Relaxed structures from a DFT study of gaseous RuO4; name: ruthenium tetroxide

They can include metastable forms and fragments. An ion may have rearranged or come apart. Learned potentials proposed many of the starting structures.

The cation of RuO4 (4 O and 1 Ru atoms, charge +1, doublet), relaxed in ωB97X-D3(BJ):
5
pbc="F F F"
Ru 0.008 0.045 0.076
O 1.152 -0.945 -0.77
O 0.52 1.587 0.172
O -0.348 -0.582 1.535
O -1.332 -0.105 -1.014

The anion of RuO4 (4 O and 1 Ru atoms, charge -1, doublet), relaxed in ωB97X-D3(BJ):
5
pbc="F F F"
Ru 0 0 0
O 1.266 -0.924 -0.665
O 0.53 1.616 0.088
O -0.38 -0.662 1.522
O -1.416 -0.03 -0.945
